Relaxed surfaces of PrCrSe3 (Pnma)

Miller indices refer to the conventional cell with roughly a = 8.1 Å, b = 4.0 Å, c = 13.8 Å. A slab's termination, or an adsorbate's site, needn't be the most stable one. Unless it was free, the lattice is the bulk crystal's, which may come from another functional.

A (101) slab (8 Cr, 8 Pr and 24 Se atoms), relaxed in r2SCAN+rVV10:
40
Lattice="3.9482 0 0 0 15.9964 0 0 0 29.7414" pbc="T T F"
Se 0.987 15.447 7.736
Se 2.961 4.28 8.692
Pr 2.961 1.319 8.759
Se 2.961 12.089 8.844
Cr 0.987 13.791 9.681
Pr 0.987 10.286 10.131
Se 0.987 7.242 10.227
Cr 0.987 4.56 10.346
Se 2.961 15.045 10.635
Se 0.987 2.091 10.903
Cr 2.961 7.223 11.935
Se 2.961 4.742 12.041
Se 0.987 12.588 12.008
Se 2.961 9.722 12.253
Cr 2.961 13.949 12.84
Pr 2.961 1.701 13.117
Se 0.987 7.305 13.669
Se 0.987 15.392 13.688
Pr 0.987 10.381 14.54
Se 0.987 3.336 14.736
Se 2.961 12.661 15.01
Pr 2.961 5.616 15.206
Se 2.961 0.605 16.058
Se 2.961 8.693 16.078
Pr 0.987 14.296 16.629
Cr 0.987 2.049 16.906
Se 0.987 6.277 17.493
Se 2.961 3.41 17.738
Se 0.987 11.256 17.705
Cr 0.987 8.776 17.811
Se 2.961 13.907 18.843
Se 0.987 0.955 19.112
Cr 2.961 11.439 19.401
Se 2.961 8.756 19.519
Pr 2.961 5.712 19.614
Cr 2.961 2.208 20.066
Se 0.987 3.91 20.902
Pr 0.987 14.68 20.987
Se 0.987 11.719 21.054
Se 2.961 0.551 22.01

A (100) slab (8 Cr, 8 Pr and 24 Se atoms), relaxed in r2SCAN+rVV10:
40
Lattice="3.9482 0 0 0 13.8088 0 0 0 31.9911" pbc="T T F"
Se 0.987 11.881 7.633
Se 2.961 7.113 8.883
Pr 0.987 9.29 9.031
Cr 2.961 12.799 8.998
Se 0.987 3.838 9.505
Se 0.987 0.152 10.236
Cr 0.987 6.119 10.476
Se 2.961 10.942 10.566
Pr 2.961 2.443 11.148
Se 0.987 8.379 11.844
Se 2.961 5.447 11.922
Pr 0.987 11.495 12.808
Cr 2.961 7.583 13.217
Se 2.961 13.776 13.171
Se 0.987 2.949 13.535
Se 2.961 9.794 14.449
Cr 0.987 0.733 14.708
Se 0.987 6.816 14.695
Pr 2.961 4.529 15.228
Se 0.987 12.304 15.868
Se 2.961 1.504 16.124
Pr 0.987 9.279 16.764
Se 2.961 6.992 17.298
Cr 2.961 13.075 17.284
Se 0.987 4.013 17.543
Se 2.961 10.859 18.458
Se 0.987 0.031 18.821
Cr 0.987 6.225 18.775
Pr 2.961 2.312 19.183
Se 2.961 5.428 20.149
Se 0.987 8.361 20.07
Pr 0.987 11.364 20.843
Se 0.987 2.864 21.426
Cr 2.961 7.689 21.517
Se 2.961 13.655 21.756
Se 2.961 9.969 22.488
Cr 0.987 1.008 22.994
Pr 2.961 4.517 22.96
Se 0.987 6.693 23.109
Se 2.961 1.926 24.359

A (001) slab (4 Cr, 4 Pr and 12 Se atoms), relaxed in r2SCAN+rVV10:
20
Lattice="3.9482 0 0 0 8.0747 0 0 0 28.2538" pbc="T T F"
Se 2.961 2.767 7.686
Pr 0.987 4.626 8.617
Se 0.987 7.815 8.99
Cr 2.961 1.242 9.791
Se 0.987 2.645 10.756
Se 2.961 5.328 10.767
Cr 0.987 6.865 11.359
Se 2.961 0.205 12.106
Pr 2.961 3.259 13.078
Se 0.987 5.624 13.588
Se 0.987 1.587 14.667
Pr 2.961 7.296 15.176
Se 2.961 4.242 16.148
Cr 0.987 2.827 16.895
Se 2.961 1.291 17.488
Se 0.987 6.682 17.498
Cr 2.961 5.279 18.463
Se 0.987 3.778 19.264
Pr 0.987 0.588 19.637
Se 2.961 6.804 20.568

A (103) slab (12 Cr, 12 Pr and 36 Se atoms), relaxed in r2SCAN+rVV10 with the first 20 atoms held:
60
Lattice="3.9482 0 0 0 27.8834 0 0 0 28.7474" pbc="T T F"
Se 2.961 8.072 12.97
Se 0.987 11.074 12.967
Se 2.961 14.026 13.089
Se 2.961 21.965 13.057
Cr 0.987 23.64 13.142
Se 2.961 25.261 13.106
Pr 2.961 0.496 13.941
Pr 2.961 5.086 14.04
Se 2.961 18.085 14.12
Cr 0.987 9 14.368
Cr 2.961 11.869 14.379
Se 0.987 2.783 14.628
Pr 0.987 15.782 14.707
Pr 0.987 20.373 14.807
Se 0.987 23.491 15.641
Cr 2.961 25.111 15.605
Se 0.987 6.843 15.658
Se 0.987 26.787 15.691
Se 2.961 9.794 15.781
Se 0.987 12.796 15.778
Se 0.987 27.729 8.568
Se 0.987 3.923 8.943
Se 2.961 14.975 8.995
Se 2.961 18.391 9.024
Se 2.961 7.153 9.181
Cr 0.987 16.642 9.198
Se 2.961 11.128 9.942
Pr 2.961 26.283 10.124
Pr 2.961 21.322 10.238
Cr 0.987 1.816 10.271
Cr 2.961 4.898 10.283
Se 0.987 23.626 10.3
Pr 0.987 8.765 10.673
Pr 0.987 13.203 10.782
Se 2.961 2.653 11.561
Se 0.987 16.493 11.629
Cr 2.961 18.074 11.567
Se 0.987 19.744 11.732
Se 0.987 5.699 11.805
Se 0.987 27.696 11.869
Se 2.961 15.17 16.942
Se 2.961 21.056 16.878
Se 2.961 1.123 17.016
Se 2.961 4.375 17.118
Cr 0.987 2.793 17.18
Se 0.987 18.215 17.188
Pr 2.961 7.665 17.966
Pr 2.961 12.104 18.076
Se 2.961 25.124 18.447
Cr 0.987 15.97 18.465
Cr 2.961 19.053 18.477
Pr 0.987 27.428 18.509
Pr 0.987 22.467 18.624
Se 0.987 9.739 18.805
Cr 2.961 4.225 19.55
Se 0.987 13.715 19.566
Se 0.987 2.476 19.723
Se 0.987 5.892 19.753
Se 2.961 16.945 19.804
Se 2.961 21.023 20.18
